Relaxed structures: Fd-3m LaRu2(110) on F-43m InAs(110)

2 cells of LaRu2(110) on 3 of InAs(110), with [001] along [1-1-2]; the film is strained by −2.6% and −2.6% in the plane and +4.3% along its normal. The learned potential PET-MAD placed the film on the substrate, for up to three pairs of terminations. DFT then relaxed up to 6 Å on each side of the interface, with the rest of the substrate held and the rest of the film rigid, and the same atoms of each slab alone.

The interface (33 As, 33 In, 20 La and 40 Ru atoms), relaxed in r2SCAN+rVV10:
126
Lattice="4.3047 6.0877 0 -8.6093 6.0877 0 0 0 50.4" pbc="T T F"
As -2.147 1.722 7.042
As -6.452 7.81 7.042
As -2.147 7.81 7.042
In 0.003 0.433 7.775
In -4.302 6.521 7.775
In 0.003 6.521 7.775
In -2.143 3.034 9.354
In -6.447 9.122 9.354
In -2.143 9.122 9.354
As -4.296 4.554 9.476
As 0.009 4.554 9.476
As -4.296 10.642 9.476
In 0.003 0.021 11.629
As -2.148 1.553 11.569
In -4.301 6.109 11.629
In 0.003 6.109 11.629
As -6.453 7.641 11.569
As -2.148 7.641 11.569
In -2.152 3.044 13.746
In 2.152 3.044 13.746
As -4.305 4.566 13.746
As 0 4.566 13.746
In -2.152 9.132 13.746
As -4.305 10.653 13.746
In 0 0 15.898
As -2.152 1.522 15.898
In -4.305 6.088 15.898
In 0 6.088 15.898
As -6.457 7.61 15.898
As -2.152 7.61 15.898
In -2.152 3.044 18.05
In 2.152 3.044 18.05
As -4.305 4.566 18.05
As 0 4.566 18.05
In -2.152 9.132 18.05
As -4.305 10.653 18.05
In 0 0 20.203
As -2.152 1.522 20.203
In -4.305 6.088 20.203
In 0 6.088 20.203
As -6.457 7.61 20.203
As -2.152 7.61 20.203
In -2.152 3.044 22.355
In 2.152 3.044 22.355
As -4.305 4.566 22.355
As 0 4.566 22.355
In -2.152 9.132 22.355
As -4.305 10.653 22.355
In -0.004 6.141 24.449
In -4.32 6.117 24.46
As -6.495 7.578 24.476
As -2.187 7.634 24.488
As -2.149 1.561 24.555
In 4.245 6.021 24.587
As -4.319 4.475 26.509
In 2.097 3.037 26.636
As -0.096 4.551 26.556
In -2.3 9.246 26.572
As -4.406 10.783 26.948
In -2.186 2.83 26.95
In 0.422 6.558 28.131
In 0.369 1.306 28.261
As -2.175 7.607 28.647
In -4.566 5.756 28.752
Ru -1.96 1.637 29.579
As -2.377 4.041 29.643
Ru -1.888 9.808 29.935
As -6.218 8.461 30.074
La -4.365 10.879 30.408
Ru -6.193 6.185 30.908
La 0.677 4.651 30.981
Ru 0.242 1.562 31.127
La -0.178 7.883 31.151
La -3.533 7.557 31.321
Ru -4.05 4.662 31.375
Ru -1.714 3.287 31.754
Ru 2.529 6.865 32.368
Ru -6.119 8.747 32.541
Ru -1.892 9.979 32.508
Ru -1.853 5.49 32.83
Ru 2.437 4.846 33.75
La -7.76 6.14 33.861
Ru -4.034 9.275 33.909
Ru 0.319 6.185 33.997
La -4.627 6.244 34.105
Ru -1.913 7.841 34.089
La -3.485 3.095 34.2
La -0.099 3.134 34.154
Ru -1.832 5.495 35.413
Ru 2.519 6.934 35.412
Ru -6.057 8.569 35.419
Ru -1.869 10.018 35.456
Ru 0.359 1.7 36.877
Ru -1.797 3.217 36.878
Ru -3.945 4.744 36.877
La 0.889 4.739 36.877
Ru -6.101 6.261 36.878
La -3.416 7.782 36.877
La -0.178 7.792 36.88
La -4.482 10.836 36.88
Ru 2.515 7.021 38.216
Ru -1.79 10.065 38.216
Ru -1.795 5.492 38.26
Ru -6.1 8.536 38.26
La -0.145 3.242 39.626
La -4.449 6.286 39.626
La -3.421 3.176 39.674
La -7.726 6.22 39.674
Ru 2.559 4.77 39.766
Ru 0.405 6.301 39.771
Ru -1.745 7.814 39.766
Ru -3.9 9.345 39.771
Ru -1.69 5.612 40.988
Ru -5.994 8.655 40.988
Ru 2.478 6.937 41.056
Ru -1.827 9.981 41.056
Ru 0.552 1.744 42.322
Ru -1.771 3.378 42.33
Ru -3.753 4.788 42.322
Ru -6.076 6.422 42.33
La 0.772 4.532 42.7
La -3.532 7.576 42.7
La -0.054 7.924 42.831
La -4.359 10.968 42.831
Ru -1.568 1.187 43.446
Ru -5.873 4.231 43.446

The strained slab of Fd-3m LaRu2(110) alone (20 La and 40 Ru atoms), relaxed in r2SCAN+rVV10:
60
Lattice="4.3047 6.0877 0 -8.6093 6.0877 0 0 0 26.88" pbc="T T F"
Ru 2.522 7.046 6.87
Ru -1.782 10.091 6.87
La 0.537 4.326 7.427
La -3.768 7.37 7.427
La -0.242 7.766 7.442
La -4.547 10.81 7.442
Ru -1.968 3.211 7.949
Ru -6.273 6.255 7.949
Ru 0.374 1.567 7.95
Ru -3.931 4.611 7.95
Ru -1.837 5.564 9.083
Ru -6.141 8.608 9.082
Ru 2.261 6.749 9.232
Ru -2.043 9.793 9.232
Ru 2.508 4.67 10.462
Ru 0.222 6.294 10.451
Ru -1.797 7.714 10.462
Ru -4.083 9.338 10.451
La -0.251 3.236 10.641
La -4.555 6.28 10.641
La -3.506 3.18 10.662
La -7.811 6.224 10.662
Ru -1.882 5.503 12.016
Ru 2.405 6.98 12.012
Ru -6.187 8.547 12.016
Ru -1.9 10.023 12.012
Ru 0.274 1.669 13.453
Ru -1.882 3.186 13.455
Ru -4.031 4.713 13.453
La 0.803 4.707 13.453
Ru -6.187 6.23 13.455
La -3.501 7.751 13.453
La -0.263 7.761 13.456
La -4.568 10.805 13.456
Ru -1.881 5.461 14.836
Ru 2.43 6.99 14.792
Ru -6.185 8.505 14.836
Ru -1.875 10.033 14.792
La -0.23 3.211 16.202
La -4.535 6.255 16.202
La -3.507 3.145 16.25
Ru 2.474 4.739 16.342
La -7.811 6.189 16.25
Ru 0.319 6.27 16.347
Ru -1.831 7.783 16.342
Ru -3.986 9.314 16.347
Ru -1.775 5.58 17.564
Ru 2.392 6.906 17.633
Ru -6.08 8.624 17.564
Ru -1.912 9.949 17.633
Ru 0.466 1.713 18.898
Ru -1.856 3.347 18.906
Ru -3.838 4.757 18.898
Ru -6.161 6.391 18.906
La 0.687 4.501 19.276
La -3.618 7.545 19.276
La -0.14 7.893 19.407
La -4.444 10.937 19.407
Ru 2.651 7.244 20.022
Ru -1.653 10.288 20.022

The interface (33 As, 33 In, 20 La and 40 Ru atoms), relaxed in r2SCAN+rVV10:
126
Lattice="4.3047 6.0877 0 -8.6093 6.0877 0 0 0 50.4" pbc="T T F"
As -2.147 1.722 7.138
As -6.452 7.81 7.138
As -2.147 7.81 7.138
In 0.003 0.433 7.87
In -4.302 6.521 7.87
In 0.003 6.521 7.87
In -2.143 3.034 9.449
In -6.447 9.122 9.449
In -2.143 9.122 9.449
As -4.296 4.554 9.572
As 0.009 4.554 9.572
As -4.296 10.642 9.572
In 0.003 0.021 11.724
As -2.148 1.553 11.665
In -4.301 6.109 11.724
In 0.003 6.109 11.724
As -6.453 7.641 11.665
As -2.148 7.641 11.665
In -2.152 3.044 13.841
In 2.152 3.044 13.841
As -4.305 4.566 13.841
As 0 4.566 13.841
In -2.152 9.132 13.841
As -4.305 10.653 13.841
In 0 0 15.993
As -2.152 1.522 15.993
In -4.305 6.088 15.993
In 0 6.088 15.993
As -6.457 7.61 15.993
As -2.152 7.61 15.993
In -2.152 3.044 18.146
In 2.152 3.044 18.146
As -4.305 4.566 18.146
As 0 4.566 18.146
In -2.152 9.132 18.146
As -4.305 10.653 18.146
In 0 0 20.298
As -2.152 1.522 20.298
In -4.305 6.088 20.298
In 0 6.088 20.298
As -6.457 7.61 20.298
As -2.152 7.61 20.298
In -2.152 3.044 22.45
In 2.152 3.044 22.45
As -4.305 4.566 22.45
As 0 4.566 22.45
In -2.152 9.132 22.45
As -4.305 10.653 22.45
In -0.017 0.076 24.52
As -2.165 1.553 24.59
In -4.327 6.102 24.621
In 0.049 6.052 24.611
As -2.11 7.549 24.573
As -6.478 7.639 24.675
As -4.375 10.411 26.37
In -2.157 3.197 26.639
In -2.052 9.177 26.622
As 0.051 4.63 26.839
As -4.292 4.712 26.857
In -6.541 8.977 27.006
In -4.154 11.298 28.746
As -2.15 1.638 28.834
In -0.434 6.011 29.092
As -2.343 8.691 29.238
As -6.565 7.471 29.397
In -3.778 5.392 29.493
Ru 0.06 8.678 29.784
Ru -1.499 3.669 29.976
Ru -0.257 1.187 30.348
Ru -4.394 8.024 30.398
La 2.406 4.309 31.394
La -2.62 10.747 31.61
La -1.819 7.18 31.86
La 1.401 7.398 31.888
Ru -6.712 7.694 31.892
Ru -0.229 3.144 32.014
Ru -2.82 4.221 31.975
Ru -4.492 6.04 32.137
Ru -0.222 0.577 33.049
Ru -4.395 8.404 33.045
Ru -0.19 5.112 33.376
Ru -4.593 3.495 33.453
Ru -4.505 10.605 34.429
Ru 1.984 5.839 34.612
Ru -2.458 8.995 34.616
La 1.554 2.929 34.709
La -6.167 5.956 34.714
Ru -0.228 7.391 34.692
La -1.775 2.78 34.787
La -2.905 5.952 34.815
Ru -0.141 0.616 36.119
Ru -4.446 3.66 36.119
Ru -0.141 5.179 36.117
Ru -4.446 8.223 36.117
Ru -0.141 2.897 37.534
Ru -2.291 4.424 37.536
La 2.545 4.417 37.537
Ru -4.446 5.941 37.534
Ru -6.595 7.468 37.536
La -1.759 7.461 37.537
La 1.475 7.473 37.535
La -2.83 10.517 37.535
Ru -0.15 0.591 38.937
Ru -4.455 3.635 38.937
Ru -0.122 5.194 38.945
Ru -4.426 8.237 38.945
La -1.765 2.858 40.253
La 1.516 2.935 40.25
La -6.07 5.901 40.253
La -2.789 5.979 40.25
Ru 2.034 5.945 40.45
Ru -0.115 7.451 40.456
Ru -2.27 8.988 40.45
Ru -4.42 10.495 40.456
Ru -0.114 0.609 41.719
Ru -4.419 3.653 41.719
Ru -0.125 5.163 41.721
Ru -4.429 8.207 41.721
Ru -0.125 2.869 42.931
Ru -2.263 4.423 42.931
Ru -4.429 5.913 42.931
Ru -6.568 7.467 42.931
La 2.391 4.17 43.249
La -1.914 7.213 43.249
La 1.678 7.73 43.28
La -2.626 10.773 43.28

The strained slab of Fd-3m LaRu2(110) alone (20 La and 40 Ru atoms), relaxed in r2SCAN+rVV10:
60
Lattice="4.3047 6.0877 0 -8.6093 6.0877 0 0 0 25.92" pbc="T T F"
Ru -1.562 3.269 6.479
Ru -0.1 1.286 6.819
Ru -3.921 3.986 6.822
Ru -4.254 8.601 6.989
La -2.754 10.719 7.325
La 2.292 4.332 7.442
La -1.85 7.259 7.44
Ru -4.506 6.083 7.924
Ru -6.541 7.52 7.921
La 1.46 7.548 8.051
Ru 0.024 3.164 8.459
Ru -2.191 4.734 8.458
Ru -0.22 0.596 9.264
Ru -4.535 3.648 9.264
Ru -4.274 8.57 9.432
Ru -0.072 5.379 9.53
Ru -2.238 9.007 10.582
Ru -4.542 10.632 10.585
La -6.149 5.923 10.652
Ru 2.035 5.936 10.833
Ru -0.257 7.549 10.834
La -1.827 2.906 10.933
La 1.544 2.892 10.9
La -2.962 6.077 10.899
Ru -0.19 0.655 12.242
Ru -4.495 3.699 12.242
Ru -0.19 5.219 12.239
Ru -4.495 8.263 12.239
Ru -0.19 2.936 13.657
Ru -2.339 4.463 13.658
La 2.496 4.456 13.659
Ru -4.495 5.98 13.657
Ru -6.644 7.507 13.658
La -1.808 7.5 13.659
La 1.426 7.512 13.657
La -2.878 10.556 13.657
Ru -0.199 0.63 15.06
Ru -4.504 3.674 15.06
Ru -0.17 5.233 15.068
Ru -4.475 8.277 15.068
La -1.814 2.897 16.375
La 1.467 2.975 16.373
La -6.119 5.941 16.375
La -2.837 6.019 16.373
Ru 1.986 5.984 16.573
Ru -0.164 7.49 16.578
Ru -2.319 9.028 16.573
Ru -4.469 10.534 16.578
Ru -0.163 0.648 17.842
Ru -4.467 3.692 17.842
Ru -0.173 5.202 17.844
Ru -4.478 8.246 17.844
Ru -0.173 2.908 19.054
Ru -2.312 4.462 19.054
Ru -4.478 5.952 19.054
Ru -6.617 7.506 19.054
La 2.342 4.209 19.372
La -1.963 7.253 19.372
La 1.63 7.769 19.402
La -2.675 10.813 19.402

The interface (33 As, 33 In, 20 La and 40 Ru atoms), relaxed in r2SCAN+rVV10:
126
Lattice="4.3047 6.0877 0 -8.6093 6.0877 0 0 0 50.4" pbc="T T F"
As -2.147 1.722 7.067
As -6.452 7.81 7.067
As -2.147 7.81 7.067
In 0.003 0.433 7.799
In -4.302 6.521 7.799
In 0.003 6.521 7.799
In -2.143 3.034 9.378
In -6.447 9.122 9.378
In -2.143 9.122 9.378
As -4.296 4.554 9.501
As 0.009 4.554 9.501
As -4.296 10.642 9.501
As -2.148 1.553 11.594
As -6.453 7.641 11.594
As -2.148 7.641 11.594
In 0.003 0.021 11.653
In -4.301 6.109 11.653
In 0.003 6.109 11.653
In -2.152 3.044 13.77
In 2.152 3.044 13.77
As -4.305 4.566 13.77
As 0 4.566 13.77
In -2.152 9.132 13.77
As -4.305 10.653 13.77
In 0 0 15.922
As -2.152 1.522 15.922
In -4.305 6.088 15.922
In 0 6.088 15.922
As -6.457 7.61 15.922
As -2.152 7.61 15.922
In -2.152 3.044 18.075
In 2.152 3.044 18.075
As -4.305 4.566 18.075
As 0 4.566 18.075
In -2.152 9.132 18.075
As -4.305 10.653 18.075
In 0 0 20.227
As -2.152 1.522 20.227
In -4.305 6.088 20.227
In 0 6.088 20.227
As -6.457 7.61 20.227
As -2.152 7.61 20.227
In -2.152 3.044 22.379
In 2.152 3.044 22.379
As -4.305 4.566 22.379
As 0 4.566 22.379
In -2.152 9.132 22.379
As -4.305 10.653 22.379
In 0.017 6.129 24.456
In -4.383 6.151 24.455
As -2.188 7.584 24.482
As -2.106 1.51 24.594
As -6.496 7.668 24.573
In -4.281 12.097 24.643
As 0.16 4.405 26.439
As -4.362 4.466 26.455
In -2.271 9.135 26.588
In -2.128 3.1 26.747
In -6.379 8.802 27.05
As -4.311 10.786 27.058
In 0.238 6.329 28.197
As -2.252 7.435 28.605
In -7.093 6.339 28.715
In -4.07 5.506 28.809
As -2.832 2.509 29.377
As 0.818 3.455 30.013
La -4.95 8.48 30.562
La 2.683 5.887 30.737
La -1.554 9.102 31.026
Ru -3.388 4.244 31.132
La -1.054 5.718 31.098
Ru -5.532 5.836 31.057
Ru -1.204 2.58 31.178
Ru -7.727 7.212 31.169
Ru 1.122 3.667 32.434
Ru -3.411 11.105 32.403
Ru -3.534 6.525 32.492
Ru 0.988 7.986 32.477
Ru -3.315 8.703 33.718
Ru -5.395 10.251 33.653
Ru 0.911 5.666 33.813
Ru -1.143 7.265 33.826
La -0.708 1.132 33.943
La -6.054 7.362 33.913
La -5.023 4.211 34.013
La -1.762 4.23 33.965
Ru 0.977 3.52 35.339
Ru -3.329 6.542 35.292
Ru 0.969 7.972 35.276
Ru -3.383 11.059 35.256
Ru -1.154 2.662 36.721
Ru -3.31 4.178 36.72
Ru -5.459 5.705 36.721
La -0.623 5.698 36.722
La 2.612 5.71 36.72
Ru -7.614 7.222 36.72
La -4.928 8.742 36.722
La -1.693 8.754 36.72
Ru 0.995 3.419 38.128
Ru -3.31 6.463 38.128
Ru 0.995 7.983 38.126
Ru -3.309 11.026 38.126
La -0.653 1.075 39.584
La -4.957 4.119 39.584
La -1.687 4.184 39.589
Ru 0.97 5.728 39.634
La -5.992 7.227 39.589
Ru -1.103 7.199 39.639
Ru -3.334 8.772 39.634
Ru -5.408 10.243 39.639
Ru 1.127 3.586 40.827
Ru -3.178 6.63 40.827
Ru 0.94 7.885 41.006
Ru -3.364 10.929 41.006
Ru -0.985 2.621 42.313
Ru -3.363 4.309 42.313
Ru -5.289 5.665 42.313
Ru -7.668 7.353 42.313
La -0.698 5.563 42.851
La 2.684 5.779 42.895
La -5.003 8.607 42.851
La -1.621 8.823 42.895
Ru -3.05 2.232 43.423
Ru 1.274 3.812 43.358
Ru -7.355 5.276 43.423
Ru -3.031 6.856 43.358

The strained slab of Fd-3m LaRu2(110) alone (20 La and 40 Ru atoms), relaxed in r2SCAN+rVV10:
60
Lattice="4.3047 6.0877 0 -8.6093 6.0877 0 0 0 25.6" pbc="T T F"
La 2.77 6.098 6.373
La -1.532 9.141 6.373
La -0.915 5.52 6.485
La -5.219 8.565 6.485
Ru -1.038 2.472 6.952
Ru -3.115 4.027 6.957
Ru -5.343 5.516 6.952
Ru -7.419 7.071 6.957
Ru 0.95 3.525 7.956
Ru -3.355 6.569 7.956
Ru 0.84 7.847 8.001
Ru -3.465 10.892 8
Ru 1.076 5.647 9.267
Ru -1.179 7.305 9.325
Ru -3.228 8.691 9.266
Ru -5.483 10.349 9.324
La -0.653 1.128 9.599
La -4.958 4.171 9.599
La -1.687 4.253 9.573
La -5.991 7.296 9.573
Ru 0.992 3.446 10.902
Ru -3.313 6.49 10.902
Ru 0.905 7.909 10.859
Ru -3.4 10.953 10.859
Ru -1.217 2.619 12.323
Ru -3.372 4.135 12.322
Ru -5.521 5.662 12.323
La -0.686 5.655 12.325
La 2.549 5.667 12.322
Ru -7.677 7.179 12.322
La -4.99 8.699 12.325
La -1.756 8.711 12.322
Ru 0.932 3.376 13.73
Ru -3.372 6.42 13.73
Ru 0.932 7.94 13.728
Ru -3.372 10.983 13.728
La -0.715 1.032 15.186
La -5.02 4.076 15.186
La -1.75 4.141 15.191
Ru 0.907 5.685 15.236
La -6.054 7.184 15.191
Ru -1.166 7.156 15.242
Ru -3.397 8.729 15.236
Ru -5.471 10.2 15.242
Ru 1.064 3.543 16.43
Ru -3.241 6.587 16.43
Ru 0.878 7.842 16.608
Ru -3.427 10.886 16.608
Ru -1.047 2.578 17.916
Ru -3.426 4.266 17.915
Ru -5.352 5.622 17.916
Ru -7.731 7.31 17.915
La -0.761 5.52 18.453
La 2.622 5.736 18.497
La -5.066 8.564 18.453
La -1.683 8.78 18.497
Ru 1.211 3.769 18.96
Ru -3.093 6.813 18.96
Ru 1.192 8.277 19.026
Ru -3.113 11.32 19.026
